Relaxed surfaces of CaTe3Li3Cu (I-4m2)

Miller indices refer to the conventional cell with roughly a = 4.3 Å, c = 18.9 Å. A slab's termination, or an adsorbate's site, needn't be the most stable one. Unless it was free, the lattice is the bulk crystal's, which may come from another functional.

A (001) slab (2 Ca, 2 Cu, 6 Li and 6 Te atoms), relaxed in r2SCAN+rVV10 with the first 6 atoms held:
16
Lattice="4.3428 0 0 0 4.3428 0 0 0 31.6761" pbc="T T F"
Ca 0 0 14.459
Te 2.171 2.171 14.459
Li 2.171 2.171 17.218
Te 0 0 17.714
Li 2.171 0 19.312
Cu 0 2.171 19.312
Li 0 0 7.73
Te 2.171 2.171 7.979
Cu 2.171 0 9.621
Li 0 2.171 9.622
Te 0 0 11.212
Li 2.171 2.171 11.69
Te 2.171 2.171 20.904
Li 0 0 21.539
Ca 2.171 2.171 24.059
Te 0 0 24.327

A (112) slab (4 Ca, 4 Cu, 12 Li and 12 Te atoms), relaxed in r2SCAN+rVV10:
32
Lattice="6.1417 0 0 0 10.1816 0 0 0 25.7671" pbc="T T F"
Te 6.027 5.158 7.538
Li 3.275 5.71 7.927
Te 3.01 8.394 8.297
Li 1.389 3.164 8.385
Ca 6.082 8.159 8.501
Cu 4.882 3.374 8.937
Te 6.116 1.163 9.469
Li 3.143 0.568 9.602
Te 2.973 4.214 10.43
Li 0.152 4.939 10.505
Ca 3.028 7.411 11.307
Cu 1.466 2.239 11.44
Li 4.606 2.307 11.439
Te 6.099 7.448 11.49
Li 6.116 10.073 12.229
Te 3.046 0.305 12.42
Te 6.117 3.393 13.347
Li 3.045 3.807 13.538
Li 1.535 1.391 14.328
Cu 4.537 1.459 14.327
Te 3.028 6.432 14.277
Ca 6.099 6.469 14.461
Li 3.222 8.941 15.263
Te 6.044 9.666 15.337
Li 0.072 3.13 16.165
Te 3.045 2.536 16.299
Cu 1.811 0.324 16.83
Ca 3.011 5.721 17.266
Li 4.46 0.534 17.382
Te 6.081 5.486 17.47
Li 0.204 8.17 17.84
Te 2.956 8.722 18.23

A (110) slab (8 Ca, 8 Cu, 24 Li and 24 Te atoms), relaxed in r2SCAN+rVV10:
64
Lattice="6.1417 0 0 0 19.415 0 0 0 27.3034" pbc="T T F"
Li 4.606 14.561 7.61
Cu 4.606 4.854 8.336
Te 3.01 0.098 8.832
Te 0.061 9.61 8.832
Te 3.168 12.883 8.988
Te 6.044 16.239 8.988
Ca 6.078 0.033 9.099
Te 0.112 3.257 9.097
Te 2.959 6.451 9.097
Ca 3.134 9.675 9.099
Li 3.014 2.767 9.359
Li 0.057 6.941 9.359
Li 5.939 12.216 9.403
Li 3.274 16.906 9.403
Li 1.535 14.561 10.395
Cu 4.606 14.561 10.559
Cu 1.535 4.854 10.748
Li 4.606 4.854 10.796
Li 3.115 12.454 11.936
Li 6.097 16.668 11.936
Ca 3.03 0.011 12.021
Ca 0.04 9.696 12.021
Li 6.13 2.74 12.107
Li 3.082 6.968 12.107
Te 0.042 12.966 12.082
Te 3.029 16.156 12.082
Te 6.104 0.002 12.152
Te 3.052 3.237 12.236
Te 0.019 6.47 12.236
Te 3.109 9.706 12.152
Cu 1.535 14.561 13.597
Li 4.606 14.561 13.561
Li 1.535 4.854 13.743
Cu 4.606 4.854 13.706
Te 3.09 12.945 15.068
Te 6.123 16.178 15.068
Te 3.033 -0.002 15.151
Te 6.1 3.259 15.221
Te 3.112 6.449 15.221
Te 0.038 9.709 15.151
Li 0.012 12.447 15.197
Li 3.059 16.675 15.197
Ca 3.111 9.719 15.282
Ca 6.101 19.404 15.282
Li 3.026 2.747 15.368
Li 0.044 6.961 15.368
Li 1.535 14.561 16.507
Cu 4.606 14.561 16.555
Cu 1.535 4.854 16.744
Li 4.606 4.854 16.909
Li 0.203 2.509 17.9
Li 2.868 7.199 17.9
Li 3.128 12.474 17.945
Li 6.085 16.648 17.945
Ca 0.064 9.74 18.205
Te 6.03 12.964 18.207
Te 3.183 16.158 18.207
Ca 3.007 19.382 18.205
Te 2.974 3.176 18.315
Te 0.097 6.532 18.315
Te 3.131 9.805 18.471
Te 6.081 19.317 18.471
Cu 1.535 14.561 18.967
Li 1.535 4.854 19.693

A (116) slab (5 Ca, 5 Cu, 15 Li and 15 Te atoms), relaxed in r2SCAN+rVV10 with the first 16 atoms held:
40
Lattice="6.1417 0 0 0 13.3831 0 0 0 26.4856" pbc="T T F"
Li 0 13.27 11.637
Te 3.071 0.247 11.978
Cu 1.535 2.464 11.965
Li 4.606 2.464 11.965
Te 3.071 4.68 11.952
Ca 0 9.155 11.965
Te 3.071 9.155 11.965
Li 0 5.04 12.293
Li 3.071 11.156 13.864
Li 1.535 0.35 14.192
Cu 4.606 0.35 14.192
Te 0 2.566 14.179
Te 0 7.041 14.192
Ca 3.071 7.041 14.192
Te 0 11.516 14.206
Li 3.071 2.926 14.521
Te 3.078 0.045 7.324
Ca 0.006 0.066 7.668
Li 3.12 1.675 9.485
Te 0.035 2.367 9.75
Li 1.458 4.642 9.665
Te 6.082 6.779 9.722
Te 0.006 11.239 9.685
Ca 3.076 11.407 9.721
Cu 4.917 4.585 10.158
Li 3.377 7.019 10.324
Li 0.182 8.914 16.113
Te 3.078 0.522 16.384
Cu 1.497 11.71 16.364
Li 4.651 11.657 16.351
Te 3.052 4.847 16.506
Ca 6.124 5.127 16.519
Te 3.014 9.519 16.494
Li 6.136 0.665 16.595
Li 3.302 7.078 18.041
Cu 4.939 9.692 18.188
Li 3.132 12.222 18.554
Te 6.029 7.435 18.689
Te 0.03 11.922 18.654
Li 1.383 9.589 18.757
